Relaxed point defects in WMgFe2Sr6O14 (P4/n)

Each is one defect in a periodic cell, named by the atoms that it adds and removes. Nearby atoms may have rearranged, and its site needn't be the most stable one. Unless it was free, the lattice is the bulk crystal's, which may come from another functional.

One O vacancy (Fe16Mg8O111Sr48W8, net moment 66 μB), relaxed in r2SCAN+U:
191
Lattice="10.979 0 0 10.979 10.979 0 21.9579 0 20.5274" pbc="T T T"
Sr 0 0 0
Sr 5.489 0 0.003
Sr 2.746 2.745 -0.001
Sr 8.234 2.746 0.001
Sr 5.489 5.489 0
Sr 8.233 8.234 -0.001
Sr 13.724 8.233 0.001
O 10.978 2.748 0.074
O 5.49 2.752 0.077
O 10.979 8.231 0.074
O 16.468 8.227 0.077
O 6.644 1.241 1.994
O 12.141 1.247 1.991
O 3.986 1.593 1.997
O 9.48 1.586 2.001
W 5.49 2.747 1.989
W 10.981 2.75 1.986
O 6.998 3.897 2.005
O 12.486 3.901 1.997
O 9.824 4.251 1.993
O 15.317 4.252 2.001
O 12.134 6.728 1.993
O 17.62 6.727 2.001
O 9.471 7.077 1.997
O 14.96 7.082 2.005
W 10.977 8.229 1.986
W 16.468 8.232 1.989
O 12.478 9.393 2.001
O 17.972 9.386 1.997
O 15.314 9.738 1.994
O 20.795 9.732 1.991
Mg 2.749 0.001 2.115
Mg 8.23 -0.001 2.115
Mg 8.233 5.489 2.123
Mg 13.725 5.49 2.123
Sr 5.489 0 3.926
Sr 10.979 0 3.893
Sr 8.239 2.735 3.935
Sr 13.719 2.736 3.933
Sr 10.979 5.489 3.929
Sr 16.468 5.489 3.929
Sr 13.719 8.244 3.935
Sr 19.218 8.242 3.933
O 16.468 2.743 3.991
O 10.981 2.752 3.984
O 16.469 8.236 3.991
O 21.956 8.227 3.984
O 8.219 -0.001 4.163
O 13.739 0.001 4.163
O 13.721 5.49 4.17
O 19.216 5.489 4.17
O 10.979 0 6.3
O 16.468 0 6.378
O 13.673 2.701 6.407
O 19.264 2.701 6.408
O 16.468 5.489 6.368
O 21.958 5.489 6.38
O 19.264 8.278 6.407
O 24.652 8.278 6.408
Sr 8.233 -0.001 6.575
Sr 13.725 0.001 6.575
Sr 10.98 2.749 6.613
Sr 16.468 2.742 6.611
Sr 13.718 5.489 6.581
Sr 19.219 5.49 6.581
Sr 16.469 8.237 6.611
Sr 21.957 8.23 6.613
Fe 10.979 0 8.205
Fe 16.468 0 8.307
O 15.102 1.375 8.345
O 17.833 1.373 8.345
Fe 13.72 2.742 8.331
Fe 19.217 2.742 8.331
O 15.117 4.127 8.327
O 17.821 4.126 8.327
Fe 16.468 5.489 8.305
Fe 21.958 5.489 8.312
O 17.819 6.852 8.327
O 26.095 6.853 8.327
Fe 19.217 8.237 8.331
Fe 24.699 8.237 8.331
O 26.083 9.606 8.345
O 28.814 9.604 8.345
O 20.598 4.113 8.35
O 23.32 4.112 8.351
O 20.596 6.867 8.351
O 23.318 6.866 8.35
O 12.29 1.321 8.479
O 20.646 1.321 8.479
O 20.647 9.658 8.479
O 23.27 9.658 8.479
Sr 13.828 0 10.254
O 16.468 0 10.26
Sr 19.109 0 10.254
Sr 16.468 2.769 10.27
O 19.182 2.776 10.263
Sr 21.958 2.849 10.273
O 24.734 2.776 10.265
O 16.468 5.489 10.264
Sr 19.189 5.489 10.258
O 21.958 5.489 10.267
Sr 24.727 5.49 10.258
Sr 21.958 8.13 10.273
O 19.182 8.203 10.265
O 24.734 8.203 10.263
Sr 27.447 8.21 10.27
O 20.637 1.311 12.048
O 23.279 1.312 12.048
O 23.279 9.668 12.048
O 31.616 9.667 12.048
Fe 16.468 0 12.215
O 15.092 1.36 12.177
O 17.846 1.362 12.177
Fe 19.216 2.741 12.196
Fe 24.7 2.741 12.196
O 17.831 4.139 12.2
O 20.583 4.123 12.182
O 23.331 4.125 12.183
O 26.084 4.137 12.2
Fe 21.958 5.489 12.22
Fe 27.447 5.489 12.222
O 26.085 6.84 12.2
O 28.811 6.842 12.2
O 20.585 6.854 12.183
O 23.333 6.856 12.182
Fe 24.7 8.238 12.196
Fe 30.195 8.238 12.196
O 26.07 9.617 12.177
O 28.824 9.619 12.177
Fe 21.958 0 12.322
Sr 19.209 0.001 13.914
Sr 24.707 -0.001 13.914
Sr 27.448 2.739 13.946
Sr 24.699 5.49 13.917
Sr 30.195 5.489 13.917
Sr 27.447 8.24 13.946
Sr 21.957 2.746 13.953
Sr 32.937 8.233 13.953
O 16.468 0 14.147
O 19.256 2.694 14.12
O 24.659 2.694 14.12
O 21.958 5.489 14.149
O 24.659 8.285 14.12
O 30.236 8.285 14.12
O 21.958 0 14.228
O 27.447 5.489 14.159
O 27.447 2.742 16.357
O 21.957 2.76 16.364
O 27.448 8.237 16.357
O 32.938 8.219 16.364
O 19.206 0.002 16.543
O 24.701 5.49 16.536
O 30.194 5.489 16.536
O 35.689 10.977 16.543
Sr 21.958 0 16.634
Sr 27.447 0 16.599
Sr 24.693 2.74 16.593
Sr 30.2 2.74 16.594
Sr 27.447 5.489 16.599
Sr 32.937 5.489 16.602
Sr 30.202 8.239 16.593
Sr 35.673 8.239 16.594
Mg 27.447 2.746 18.405
Mg 32.936 2.749 18.412
Mg 32.938 8.23 18.412
Mg 38.427 8.233 18.405
W 30.187 0.002 18.541
O 26.209 1.155 18.535
O 31.69 1.162 18.537
O 23.544 1.499 18.526
O 29.035 1.508 18.53
O 25.855 3.981 18.523
O 31.344 3.986 18.53
O 28.685 4.338 18.527
O 34.178 4.335 18.534
W 30.19 5.49 18.538
W 35.684 5.489 18.538
O 31.696 6.644 18.534
O 37.189 6.641 18.527
O 29.04 6.998 18.523
O 34.53 6.993 18.53
O 31.351 9.48 18.526
O 36.838 9.471 18.53
O 34.184 9.817 18.537
O 39.665 9.824 18.535
W 35.687 10.977 18.541
O 24.706 0 20.453
O 30.189 0 20.453
O 30.185 5.49 20.451
Sr 32.937 5.489 20.524
O 35.689 5.489 20.451
